Relaxed structures from a DFT study of an adlayer of CH3O on Si-terminated ZrSi2(021) (axes c < a < b)

They can include metastable forms and reference structures, such as a clean host or a free molecule. Learned potentials proposed many of the starting structures, and made any amorphous part.

A slab (C10H30O10Si36Zr18), relaxed in rev-vdW-DF2 with the first 30 atoms held:
104
Lattice="9.9472 0 0 -3.7619 9.2084 0 0 0 27.5" pbc="T T F"
Si 2.498 0.55 6
Si 4.559 3.619 6
Si 6.621 6.689 6
Si 7.399 1.712 6.352
Si -0.487 4.781 6.352
Si 1.575 7.851 6.352
Zr 9.669 0.187 7.045
Zr 1.783 3.256 7.045
Zr 3.845 6.326 7.045
Zr 4.782 1.242 7.301
Zr 6.844 4.311 7.301
Zr -1.041 7.381 7.301
Si -0.833 2.787 7.993
Si 1.229 5.856 7.993
Si 3.291 8.926 7.993
Si 2.007 0.879 8.345
Si 4.068 3.949 8.345
Si 6.13 7.018 8.345
Si 5.917 2.707 9.291
Si -1.969 5.777 9.291
Si 0.093 8.846 9.291
Si 8.756 0.8 9.642
Si 0.871 3.869 9.642
Si 2.932 6.939 9.642
Zr 3.141 2.345 10.335
Zr 5.202 5.414 10.335
Zr -2.683 8.484 10.335
Zr 6.14 0.33 10.591
Zr 8.202 3.4 10.591
Zr 0.316 6.469 10.591
Si 2.557 4.968 11.2
Si 4.622 8.046 11.201
Si 0.492 1.9 11.257
Si 5.464 3.01 11.644
Si -0.375 9.146 11.632
Si -2.359 6.057 11.659
Si 1.467 7.943 12.551
Si 7.237 1.848 12.687
Si -0.635 4.847 12.803
Si 2.259 2.92 12.94
Si 4.288 6.009 12.862
Si -3.533 9.096 12.927
Zr 4.612 1.311 13.602
Zr 6.65 4.457 13.724
Zr -1.138 7.503 13.671
Zr 1.75 5.579 13.791
Zr 3.765 8.631 13.799
Zr -0.36 2.385 13.936
Si 6.04 7.039 14.162
Si 1.976 0.91 14.308
Si 4.013 4.043 14.296
Si 1.404 7.979 15.044
O 2.827 4.634 15.502
O 5.073 7.71 15.465
O 7.944 1.39 15.576
O 0.975 1.621 15.636
Si 6.694 2.65 15.735
O 5.29 1.644 15.789
O -1.393 6.938 15.929
H 3.345 2.162 16.116
Si -2.108 5.335 16.117
H 4.839 5.912 16.444
C 4.57 6.965 16.575
H 3.485 7.097 16.605
H -2.781 8.302 16.637
H -1.064 8.833 16.599
H 9.133 0.116 16.662
C 4.232 1.906 16.704
O -0.752 4.486 16.746
C 8.27 0.748 16.836
C -1.741 8.001 16.82
O 1.465 8.364 16.75
C 2.691 4.668 16.914
H 7.411 0.139 17.145
C 1.063 1.707 17.061
H 2.094 3.817 17.246
H 2.171 5.59 17.186
H 4.053 0.998 17.295
H 2.075 1.951 17.394
H 0.378 2.494 17.379
H 4.468 2.75 17.362
O 6.782 2.981 17.402
H 3.669 4.638 17.416
H 0.779 0.768 17.549
O 7.011 5.821 17.493
H 5.025 7.34 17.504
H 8.5 1.504 17.588
H 0.54 6.745 17.686
C 1.133 7.643 17.909
H -1.637 7.7 17.871
C -0.541 4.499 18.157
H 6.079 1.219 18.329
H 0.529 4.375 18.375
H 5.425 4.862 18.434
H 2.049 7.339 18.456
C 6.447 2.229 18.562
H -1.096 3.675 18.638
H -0.87 5.442 18.62
H 0.544 8.281 18.599
C 6.354 5.417 18.651
H 5.669 2.758 19.138
H 7.334 2.131 19.213
H 6.082 6.32 19.23
H 6.982 4.778 19.293

A slab (C11H33O11Si36Zr18), relaxed in rev-vdW-DF2 with the first 30 atoms held:
109
Lattice="9.9472 0 0 -3.7619 9.2084 0 0 0 27.5" pbc="T T F"
Si 2.498 0.55 6
Si 4.559 3.619 6
Si 6.621 6.689 6
Si 7.399 1.712 6.352
Si -0.487 4.781 6.352
Si 1.575 7.851 6.352
Zr 9.669 0.187 7.045
Zr 1.783 3.256 7.045
Zr 3.845 6.326 7.045
Zr 4.782 1.242 7.301
Zr 6.844 4.311 7.301
Zr -1.041 7.381 7.301
Si -0.833 2.787 7.993
Si 1.229 5.856 7.993
Si 3.291 8.926 7.993
Si 2.007 0.879 8.345
Si 4.068 3.949 8.345
Si 6.13 7.018 8.345
Si 5.917 2.707 9.291
Si -1.969 5.777 9.291
Si 0.093 8.846 9.291
Si 8.756 0.8 9.642
Si 0.871 3.869 9.642
Si 2.932 6.939 9.642
Zr 3.141 2.345 10.335
Zr 5.202 5.414 10.335
Zr -2.683 8.484 10.335
Zr 6.14 0.33 10.591
Zr 8.202 3.4 10.591
Zr 0.316 6.469 10.591
Si 2.548 4.976 11.247
Si 0.476 1.882 11.26
Si 4.618 8.04 11.266
Si 5.456 2.985 11.612
Si -2.38 6.056 11.602
Si -0.328 9.148 11.62
Si 7.259 1.753 12.612
Si 1.537 7.972 12.656
Si -0.637 4.827 12.761
Si 2.225 2.944 12.933
Si -3.557 9.038 12.939
Si 4.321 6.053 12.966
Zr 6.63 4.416 13.48
Zr -1.185 7.494 13.485
Zr 4.575 1.356 13.595
Zr -0.428 2.372 13.921
Zr 1.71 5.591 13.868
Zr 3.833 8.68 14.049
Si 1.966 0.882 14.296
Si 3.972 4.004 14.272
Si 6.185 6.981 14.316
Si 6.581 2.43 15.32
O 0.264 6.998 15.259
O 8.037 1.292 15.491
O 1.002 1.59 15.577
O 2.985 4.646 15.592
Si 0.885 8.74 15.598
H -0.783 5.275 15.803
O 5.417 7.52 15.771
O 2.503 8.182 15.949
C -0.258 6.101 16.305
H 9.374 0.482 16.839
H 2.638 2.065 16.772
C 8.498 1.124 16.865
C 1.55 1.964 16.859
O 6.371 2.952 16.889
H 0.572 5.71 16.907
H -0.97 6.628 16.948
H -2.813 8.01 16.877
C 3.475 4.582 16.951
C 6.226 7.387 16.961
H 3.865 3.575 17.137
H 4.301 5.295 17.083
H 6.529 6.336 17.106
O 0.175 9.049 17.06
H 1.075 2.901 17.191
H 8.744 2.112 17.29
H 3.794 7.314 17.302
C 2.767 7.671 17.275
H 7.704 0.657 17.453
H 2.089 6.845 17.516
H 1.328 1.174 17.596
H 2.649 4.792 17.645
H 5.649 7.718 17.837
H 2.625 8.467 18.022
H 5.403 1.515 18.057
C 5.985 2.446 18.157
C -0.089 8.561 18.375
H -1.179 8.532 18.537
H 0.307 7.552 18.552
H 5.364 3.202 18.663
H 6.871 2.279 18.79
Si -0.683 4.369 18.958
H 4.112 0.05 19.108
O -1.851 5.578 19.216
O 0.852 5.111 19.267
H -0.317 1.493 19.857
H 6.678 6.557 20.349
O -0.932 3.43 20.373
C 1.272 5.598 20.54
C -2.279 6.085 20.476
C -0.136 2.287 20.611
H 0.947 2.519 20.599
H 2.37 5.517 20.614
H 0.996 6.661 20.672
H -1.581 6.852 20.86
H 7.583 5.285 21.229
H 0.821 5.024 21.367
H -0.39 1.879 21.601

A slab (C11H33O11Si36Zr18), relaxed in rev-vdW-DF2 with the first 30 atoms held:
109
Lattice="9.9472 0 0 -3.7619 9.2084 0 0 0 27.5" pbc="T T F"
Si 2.498 0.55 6
Si 4.559 3.619 6
Si 6.621 6.689 6
Si 7.399 1.712 6.352
Si -0.487 4.781 6.352
Si 1.575 7.851 6.352
Zr 9.669 0.187 7.045
Zr 1.783 3.256 7.045
Zr 3.845 6.326 7.045
Zr 4.782 1.242 7.301
Zr 6.844 4.311 7.301
Zr -1.041 7.381 7.301
Si -0.833 2.787 7.993
Si 1.229 5.856 7.993
Si 3.291 8.926 7.993
Si 2.007 0.879 8.345
Si 4.068 3.949 8.345
Si 6.13 7.018 8.345
Si 5.917 2.707 9.291
Si -1.969 5.777 9.291
Si 0.093 8.846 9.291
Si 8.756 0.8 9.642
Si 0.871 3.869 9.642
Si 2.932 6.939 9.642
Zr 3.141 2.345 10.335
Zr 5.202 5.414 10.335
Zr -2.683 8.484 10.335
Zr 6.14 0.33 10.591
Zr 8.202 3.4 10.591
Zr 0.316 6.469 10.591
Si 2.58 4.972 11.23
Si 0.532 1.926 11.258
Si 4.605 8.005 11.292
Si -2.426 6.089 11.631
Si 5.407 3.021 11.693
Si -0.326 9.148 11.671
Si 7.256 1.786 12.611
Si -0.657 4.846 12.598
Si 2.231 3.018 12.84
Si 1.418 8.001 12.775
Si 4.282 6.091 12.903
Si -3.587 9.031 12.95
Zr 6.605 4.475 13.613
Zr -1.194 7.429 13.671
Zr 4.599 1.424 13.777
Zr 1.662 5.527 13.769
Zr -0.396 2.461 13.864
Zr 3.778 8.669 13.952
Si 1.976 0.979 14.057
Si 6.124 7.011 14.328
Si -0.897 4.883 15.089
Si 6.808 2.389 15.267
O 8.14 1.194 15.523
O 1.208 1.713 15.469
O 2.938 5.037 15.468
Si 4.546 4.3 15.673
O 3.905 2.698 15.801
O 2.585 7.929 15.81
O 5.516 7.431 15.877
Si 1.193 8.985 15.957
H 0.304 0.016 16.16
O -0.108 7.886 16.244
H 1.474 3.808 16.271
H 1.206 5.572 16.422
H 2.027 0.11 16.476
C 1.1 0.69 16.457
C 1.955 4.771 16.479
O -1.18 4.836 16.831
H 3.714 6.567 16.832
C 8.297 0.909 16.945
O 6.477 2.763 16.854
H 6.719 6.118 16.974
H 5.027 9.159 17.05
H 3.307 1.198 17.074
C 3.525 2.261 17.109
C 6.206 7.083 17.083
C 3.023 7.366 17.062
O 4.732 4.769 17.281
H -3.005 7.85 17.34
H 7.31 0.862 17.4
H 0.916 1.131 17.45
H 8.896 1.703 17.399
O 5.34 0.276 17.526
H 2.626 2.776 17.462
H 2.398 4.779 17.478
H -1.27 6.792 17.531
H 2.157 6.981 17.608
C -0.5 7.558 17.585
H 3.508 8.112 17.694
H 4.347 2.413 17.807
H -0.022 3.382 17.808
C -0.44 4.399 17.944
H 5.481 7.025 17.904
H -0.878 8.444 18.122
C 6.755 3.146 18.164
H 6.93 4.228 18.211
H 0.395 5.071 18.2
H 0.342 7.152 18.162
H 7.63 2.625 18.579
C 4.355 4.93 18.619
H 5.896 2.901 18.809
H -1.091 4.378 18.833
H 3.676 5.79 18.764
C 5.228 0.191 18.914
H 3.851 4.035 19.028
H 5.25 5.121 19.236
H 4.293 0.659 19.281
H 1.492 8.36 19.288
H 6.074 0.727 19.379

A slab (C11H33O11Si36Zr18), relaxed in rev-vdW-DF2 with the first 30 atoms held:
109
Lattice="9.9472 0 0 -3.7619 9.2084 0 0 0 27.5" pbc="T T F"
Si 2.498 0.55 6
Si 4.559 3.619 6
Si 6.621 6.689 6
Si 7.399 1.712 6.352
Si -0.487 4.781 6.352
Si 1.575 7.851 6.352
Zr 9.669 0.187 7.045
Zr 1.783 3.256 7.045
Zr 3.845 6.326 7.045
Zr 4.782 1.242 7.301
Zr 6.844 4.311 7.301
Zr -1.041 7.381 7.301
Si -0.833 2.787 7.993
Si 1.229 5.856 7.993
Si 3.291 8.926 7.993
Si 2.007 0.879 8.345
Si 4.068 3.949 8.345
Si 6.13 7.018 8.345
Si 5.917 2.707 9.291
Si -1.969 5.777 9.291
Si 0.093 8.846 9.291
Si 8.756 0.8 9.642
Si 0.871 3.869 9.642
Si 2.932 6.939 9.642
Zr 3.141 2.345 10.335
Zr 5.202 5.414 10.335
Zr -2.683 8.484 10.335
Zr 6.14 0.33 10.591
Zr 8.202 3.4 10.591
Zr 0.316 6.469 10.591
Si 4.644 8.035 11.24
Si 0.503 1.892 11.293
Si 2.557 4.975 11.261
Si -2.389 6.047 11.623
Si -0.386 9.176 11.602
Si 5.461 3.037 11.65
Si 7.244 1.807 12.567
Si 1.383 7.956 12.601
Si -0.628 4.883 12.78
Si -3.666 9.039 12.921
Si 2.199 2.996 12.963
Si 4.354 6.074 12.994
Zr -1.286 7.588 13.506
Zr 4.495 1.395 13.585
Zr 6.716 4.495 13.671
Zr 3.69 8.655 13.75
Zr -0.447 2.386 13.934
Zr 1.707 5.638 13.937
Si 4.051 4.061 14.247
Si 1.826 0.97 14.324
Si 6.025 7.122 14.579
Si 6.568 2.151 15.191
O 8.054 1.078 15.283
O 2.198 7.524 15.384
Si 0.917 8.78 15.533
O 3.092 1.157 15.62
O 3.226 4.47 15.713
O -0.422 7.683 15.688
O -1.792 5.041 15.844
Si -0.068 4.898 16.006
H 3.778 6.696 16.333
O 5.755 6.95 16.31
H 9.561 0.297 16.394
O -0.033 3.183 16.363
H -2.075 8.718 16.404
C 8.519 0.6 16.541
C 2.799 7.06 16.612
H 2.334 2.69 16.743
H -2.04 6.977 16.656
C -1.431 7.869 16.68
O 6.288 2.359 16.84
H 4.146 8.962 16.848
C 2.885 1.766 16.89
H 6.434 4.716 16.931
H 4.559 3.617 17.049
C 3.88 4.468 16.992
C 7.508 4.781 17.095
H 4.476 5.369 17.142
H 2.167 6.291 17.063
O 1.209 9.201 17.137
H 8.443 1.383 17.289
H 3.858 1.942 17.342
H 2.896 7.891 17.31
H 2.329 1.075 17.54
H 7.867 3.836 17.502
O 0.255 5.531 17.557
H 0.524 1.69 17.689
C 0.221 2.738 17.697
C 5.79 7.34 17.656
H -1.008 8.025 17.676
H 3.116 4.402 17.784
H -2.221 5.576 17.816
H 6.428 8.22 17.849
H 4.782 7.575 18.039
C 6.303 2.123 18.215
H 1.023 3.328 18.162
H -0.678 2.828 18.329
H 6.171 6.516 18.283
H 0.811 7.562 18.363
C 1.029 8.631 18.414
H 6.818 1.191 18.491
H 5.275 2.062 18.611
H 6.801 2.958 18.746
C -0.087 5.489 18.929
H 1.95 8.756 19.013
H 0.215 9.15 18.957
H -0.658 4.595 19.218
H -0.693 6.37 19.208
H 0.84 5.512 19.531

A slab (C11H33O11Si36Zr18), relaxed in rev-vdW-DF2 with the first 30 atoms held:
109
Lattice="9.9472 0 0 -3.7619 9.2084 0 0 0 27.5" pbc="T T F"
Si 2.498 0.55 6
Si 4.559 3.619 6
Si 6.621 6.689 6
Si 7.399 1.712 6.352
Si -0.487 4.781 6.352
Si 1.575 7.851 6.352
Zr 9.669 0.187 7.045
Zr 1.783 3.256 7.045
Zr 3.845 6.326 7.045
Zr 4.782 1.242 7.301
Zr 6.844 4.311 7.301
Zr -1.041 7.381 7.301
Si -0.833 2.787 7.993
Si 1.229 5.856 7.993
Si 3.291 8.926 7.993
Si 2.007 0.879 8.345
Si 4.068 3.949 8.345
Si 6.13 7.018 8.345
Si 5.917 2.707 9.291
Si -1.969 5.777 9.291
Si 0.093 8.846 9.291
Si 8.756 0.8 9.642
Si 0.871 3.869 9.642
Si 2.932 6.939 9.642
Zr 3.141 2.345 10.335
Zr 5.202 5.414 10.335
Zr -2.683 8.484 10.335
Zr 6.14 0.33 10.591
Zr 8.202 3.4 10.591
Zr 0.316 6.469 10.591
Si 2.584 4.964 11.244
Si 0.535 1.916 11.263
Si 4.613 8.008 11.304
Si -2.424 6.085 11.619
Si 5.411 3.027 11.687
Si -0.34 9.16 11.67
Si 7.253 1.796 12.612
Si -0.641 4.84 12.579
Si 1.431 7.998 12.733
Si 2.22 2.966 12.859
Si 4.293 6.096 12.922
Si -3.569 9.018 12.99
Zr 6.602 4.498 13.613
Zr -1.174 7.43 13.639
Zr 4.575 1.448 13.757
Zr -0.383 2.461 13.847
Zr 1.667 5.517 13.763
Zr 3.769 8.68 13.922
Si 1.955 0.931 14.223
Si 6.139 7.024 14.442
Si -0.911 4.867 15.04
Si 6.825 2.421 15.263
O 1.125 1.824 15.512
O 2.921 4.98 15.468
O 8.077 1.177 15.559
Si 4.566 4.317 15.642
O 3.97 2.703 15.772
O -0.08 7.662 15.82
O 2.551 7.849 15.754
Si 1.145 8.89 15.781
O 5.636 7.524 16.006
H 1.525 3.665 16.255
H 1.142 5.401 16.374
H -1.754 8.74 16.393
C 1.936 4.654 16.465
H -1.791 6.97 16.608
C -1.175 7.86 16.706
H 0.193 0.498 16.783
C 0.697 1.46 16.814
O -1.245 4.899 16.765
C 7.96 0.666 16.925
O 6.49 2.771 16.868
H 3.623 6.503 16.858
H 4.681 8.91 16.92
H 3.239 1.25 16.997
C 2.862 7.254 17.029
C 3.647 2.253 17.084
H 6.908 0.586 17.184
H 0.012 2.248 17.154
O 4.763 4.802 17.246
C 6.052 7.198 17.331
O 5.025 0.034 17.424
H 6.584 6.239 17.363
H 1.955 6.811 17.448
H 1.527 1.402 17.527
H 2.346 4.717 17.477
H 8.44 1.323 17.644
H 2.906 2.901 17.556
H 4.551 2.216 17.696
H -3.261 8 17.743
H -0.866 7.974 17.754
H 3.216 7.992 17.75
H 0.093 6.011 17.94
C -0.568 5.129 17.972
H 5.17 7.13 17.977
C 6.989 3.146 18.119
H 8.07 2.99 18.225
H 6.799 4.212 18.289
H 0.049 4.26 18.281
C 4.423 4.84 18.605
H -1.307 5.309 18.775
H 3.553 5.495 18.801
C 0.998 9.026 18.771
H 6.475 2.558 18.906
H 4.198 3.842 19.015
H 0.858 7.957 19.021
H 3.851 0.365 19.095
H 5.269 5.251 19.185
H 5.607 0.193 19.378

A slab (C12H36O12Si36Zr18), relaxed in rev-vdW-DF2 with the first 30 atoms held:
114
Lattice="9.9472 0 0 -3.7619 9.2084 0 0 0 27.5" pbc="T T F"
Si 2.498 0.55 6
Si 4.559 3.619 6
Si 6.621 6.689 6
Si 7.399 1.712 6.352
Si -0.487 4.781 6.352
Si 1.575 7.851 6.352
Zr 9.669 0.187 7.045
Zr 1.783 3.256 7.045
Zr 3.845 6.326 7.045
Zr 4.782 1.242 7.301
Zr 6.844 4.311 7.301
Zr -1.041 7.381 7.301
Si -0.833 2.787 7.993
Si 1.229 5.856 7.993
Si 3.291 8.926 7.993
Si 2.007 0.879 8.345
Si 4.068 3.949 8.345
Si 6.13 7.018 8.345
Si 5.917 2.707 9.291
Si -1.969 5.777 9.291
Si 0.093 8.846 9.291
Si 8.756 0.8 9.642
Si 0.871 3.869 9.642
Si 2.932 6.939 9.642
Zr 3.141 2.345 10.335
Zr 5.202 5.414 10.335
Zr -2.683 8.484 10.335
Zr 6.14 0.33 10.591
Zr 8.202 3.4 10.591
Zr 0.316 6.469 10.591
Si 4.618 7.988 11.215
Si 2.553 4.94 11.265
Si 0.525 1.933 11.352
Si -2.37 6.055 11.615
Si 5.41 3.021 11.657
Si -0.405 9.197 11.665
Si 7.218 1.808 12.636
Si 1.393 7.995 12.595
Si -0.59 4.883 12.736
Si 4.286 5.973 12.818
Si 2.184 2.967 13.045
Si -3.567 9.142 12.951
Zr 6.61 4.458 13.528
Zr -1.257 7.459 13.624
Zr 4.575 1.411 13.671
Zr 3.726 8.569 13.78
Zr 1.744 5.699 13.912
Zr -0.469 2.485 13.982
Si 6.023 7.021 14.111
Si 1.93 0.878 14.462
Si 0.802 8.398 15.226
Si 7.023 1.414 15.305
O 7.34 3.146 15.407
O 2.345 7.497 15.396
O 4.988 7.603 15.402
Si 4.74 4.451 15.457
O 3.064 4.804 15.524
O 4.613 2.724 15.733
O -1.403 6.092 15.697
O 1.436 1.222 16.101
O -0.169 3.563 16.147
Si 0.056 5.302 16.071
H 6.091 9.125 16.19
H 2.072 3.21 16.34
H -2.303 7.805 16.286
C 5.371 8.381 16.527
H 6.721 6.318 16.615
C -2.235 6.776 16.632
C 2.525 4.145 16.668
C 7.225 3.61 16.767
H 7.481 4.657 16.814
H 3.637 6.636 16.769
C 2.714 7.203 16.763
H 4.87 1.116 16.947
O 0.292 8.265 16.859
H 4.497 8.9 16.9
O 6.885 1.03 16.986
C 4.349 2.062 16.971
O 5.038 5.201 16.979
H 3.291 1.897 17.068
H 6.212 3.451 17.107
H 1.802 4.793 17.149
H 1.907 6.628 17.211
H -0.477 1.889 17.29
H 5.769 7.746 17.329
H 2.822 8.146 17.294
H -1.462 9.018 17.339
C 1.626 0.652 17.394
C -0.091 2.904 17.408
H 7.854 3.04 17.419
H 3.288 3.97 17.424
H -1.813 6.747 17.646
H 0.671 0.337 17.837
H 4.711 2.65 17.831
H 0.942 2.856 17.76
O -0.054 5.575 17.781
H 2.043 1.392 18.096
H -0.659 3.436 18.175
C 0.437 8.425 18.247
C 7.069 1.144 18.373
C 5.144 5.2 18.371
H 4.241 0.279 18.543
H 8.127 1.308 18.647
H 1.335 7.934 18.644
H 6.142 4.852 18.707
H 5.009 6.231 18.749
H 6.475 1.968 18.81
H -0.435 7.977 18.753
H 6.749 0.209 18.864
H 4.381 4.569 18.87
C 0.601 5.413 19.01
H 1.651 5.762 18.993
H 0.616 4.363 19.354
H 0.071 6.006 19.776

A slab (C12H36O12Si36Zr18), relaxed in rev-vdW-DF2 with the first 30 atoms held:
114
Lattice="9.9472 0 0 -3.7619 9.2084 0 0 0 27.5" pbc="T T F"
Si 2.498 0.55 6
Si 4.559 3.619 6
Si 6.621 6.689 6
Si 7.399 1.712 6.352
Si -0.487 4.781 6.352
Si 1.575 7.851 6.352
Zr 9.669 0.187 7.045
Zr 1.783 3.256 7.045
Zr 3.845 6.326 7.045
Zr 4.782 1.242 7.301
Zr 6.844 4.311 7.301
Zr -1.041 7.381 7.301
Si -0.833 2.787 7.993
Si 1.229 5.856 7.993
Si 3.291 8.926 7.993
Si 2.007 0.879 8.345
Si 4.068 3.949 8.345
Si 6.13 7.018 8.345
Si 5.917 2.707 9.291
Si -1.969 5.777 9.291
Si 0.093 8.846 9.291
Si 8.756 0.8 9.642
Si 0.871 3.869 9.642
Si 2.932 6.939 9.642
Zr 3.141 2.345 10.335
Zr 5.202 5.414 10.335
Zr -2.683 8.484 10.335
Zr 6.14 0.33 10.591
Zr 8.202 3.4 10.591
Zr 0.316 6.469 10.591
Si 4.618 7.988 11.215
Si 2.553 4.94 11.265
Si 0.525 1.933 11.353
Si -2.37 6.055 11.615
Si 5.41 3.021 11.657
Si -0.405 9.197 11.665
Si 7.218 1.808 12.635
Si 1.393 7.996 12.595
Si -0.59 4.883 12.736
Si 4.286 5.973 12.818
Si 2.184 2.968 13.046
Si -3.567 9.142 12.951
Zr 6.61 4.458 13.528
Zr -1.257 7.459 13.625
Zr 4.574 1.412 13.671
Zr 3.726 8.569 13.78
Zr 1.745 5.7 13.912
Zr -0.469 2.485 13.982
Si 6.023 7.021 14.111
Si 1.93 0.878 14.463
Si 0.802 8.399 15.227
Si 7.023 1.415 15.305
O 7.34 3.146 15.406
O 2.345 7.498 15.396
O 4.988 7.603 15.403
Si 4.741 4.452 15.458
O 3.065 4.806 15.524
O 4.613 2.725 15.734
O -1.403 6.093 15.697
O 1.436 1.222 16.102
O -0.168 3.564 16.147
Si 0.056 5.303 16.07
H 6.091 9.125 16.19
H 2.073 3.211 16.34
H -2.302 7.806 16.286
C 5.371 8.382 16.528
H 6.722 6.319 16.616
C -2.234 6.777 16.632
C 2.525 4.146 16.668
C 7.225 3.611 16.765
H 7.481 4.657 16.812
H 3.637 6.637 16.77
C 2.713 7.204 16.764
H 4.873 1.119 16.95
O 0.292 8.268 16.86
H 4.498 8.901 16.9
O 6.886 1.03 16.985
C 4.35 2.063 16.972
O 5.039 5.201 16.981
H 3.291 1.896 17.068
H 6.212 3.452 17.104
H 1.802 4.793 17.149
H 1.906 6.629 17.212
H -0.478 1.89 17.291
H 5.769 7.746 17.329
H 2.822 8.147 17.294
H -1.466 9.017 17.343
C 1.625 0.653 17.396
C -0.091 2.905 17.408
H 7.854 3.041 17.418
H 3.288 3.971 17.425
H -1.812 6.748 17.646
H 0.668 0.341 17.838
H 4.709 2.653 17.832
H 0.942 2.857 17.76
O -0.053 5.577 17.78
H 2.044 1.392 18.098
H -0.659 3.438 18.175
C 0.437 8.428 18.247
C 7.069 1.146 18.373
C 5.146 5.199 18.373
H 4.24 0.281 18.544
H 8.126 1.316 18.648
H 1.337 7.938 18.644
H 6.137 4.83 18.708
H 6.47 1.965 18.81
H 5.033 6.232 18.75
H -0.433 7.977 18.754
H 6.754 0.208 18.864
H 4.371 4.583 18.872
C 0.601 5.415 19.01
H 1.651 5.767 18.994
H 0.62 4.364 19.352
H 0.069 6.005 19.776

A slab (C12H36O12Si36Zr18), relaxed in rev-vdW-DF2 with the first 30 atoms held:
114
Lattice="9.9472 0 0 -3.7619 9.2084 0 0 0 27.5" pbc="T T F"
Si 2.498 0.55 6
Si 4.559 3.619 6
Si 6.621 6.689 6
Si 7.399 1.712 6.352
Si -0.487 4.781 6.352
Si 1.575 7.851 6.352
Zr 9.669 0.187 7.045
Zr 1.783 3.256 7.045
Zr 3.845 6.326 7.045
Zr 4.782 1.242 7.301
Zr 6.844 4.311 7.301
Zr -1.041 7.381 7.301
Si -0.833 2.787 7.993
Si 1.229 5.856 7.993
Si 3.291 8.926 7.993
Si 2.007 0.879 8.345
Si 4.068 3.949 8.345
Si 6.13 7.018 8.345
Si 5.917 2.707 9.291
Si -1.969 5.777 9.291
Si 0.093 8.846 9.291
Si 8.756 0.8 9.642
Si 0.871 3.869 9.642
Si 2.932 6.939 9.642
Zr 3.141 2.345 10.335
Zr 5.202 5.414 10.335
Zr -2.683 8.484 10.335
Zr 6.14 0.33 10.591
Zr 8.202 3.4 10.591
Zr 0.316 6.469 10.591
Si 2.582 4.974 11.245
Si 4.632 8.012 11.23
Si 0.492 1.898 11.253
Si -2.377 6.096 11.619
Si -0.406 9.179 11.618
Si 5.471 3.027 11.657
Si -0.604 4.863 12.648
Si 1.329 8.018 12.633
Si 7.218 1.783 12.662
Si -3.628 9.062 12.937
Si 2.222 2.995 12.99
Si 4.396 5.975 12.981
Zr 4.497 1.391 13.642
Zr 6.766 4.53 13.62
Zr -1.245 7.553 13.573
Zr 1.769 5.698 13.791
Zr 3.644 8.5 13.756
Zr -0.438 2.414 13.94
Si 1.888 0.916 14.306
Si 4.129 4.017 14.42
Si 6.04 7.108 14.508
O 2.469 7.282 15.14
Si 6.421 2.385 15.3
O 0.684 1.212 15.552
O 8.038 1.762 15.602
O 0.209 3.828 15.655
O -1.973 5.245 15.687
Si -0.294 5.516 15.683
H 4.983 9.02 15.706
H 2.106 2.95 15.795
H 6.905 0.06 15.865
O 4.443 4.547 16.03
H 2.063 4.717 16.029
C 7.922 0.436 16.093
C 1.526 3.772 16.216
O 6.141 7.378 16.209
O -0.702 8.274 16.152
Si 4.186 0.388 16.322
H 3.845 6.3 16.279
C 2.967 6.92 16.411
H 6.384 4.624 16.804
C 7.453 4.763 16.934
C 0.467 1.323 16.966
O 5.99 2.344 16.963
H 2.184 6.398 16.975
H 3.221 7.801 16.991
H -0.29 2.098 17.131
H 7.971 0.409 17.186
H 7.949 3.819 17.163
H 0.098 0.367 17.344
H 1.475 3.66 17.303
O 0.129 5.796 17.292
H -1.896 7.056 17.265
O 3.273 1.369 17.381
H 3.641 3.214 17.378
C 4.058 4.214 17.352
C -1.346 7.973 17.399
O 1.535 8.988 17.431
H 1.395 1.578 17.463
C 5.664 7.184 17.52
H 5.182 6.215 17.658
H -2.037 8.767 17.671
H 3.344 4.955 17.752
H 7.643 5.467 17.751
H 4.948 7.961 17.823
H 4.942 4.231 18.007
H 7.78 2.201 18.064
C 6.683 2.26 18.178
H 6.503 7.241 18.233
H -0.616 7.842 18.204
H -0.301 4.068 18.419
C 0.046 5.111 18.52
H 1.342 7.283 18.608
H 6.359 1.365 18.727
C 1.633 8.34 18.675
C 3.311 1.511 18.785
H 6.471 3.146 18.81
H 1.042 5.096 19
H 2.688 8.37 19.012
H 2.674 2.37 19.071
H 4.325 1.717 19.156
H -0.649 5.636 19.203
H 2.913 0.62 19.303
H 1.026 8.818 19.46
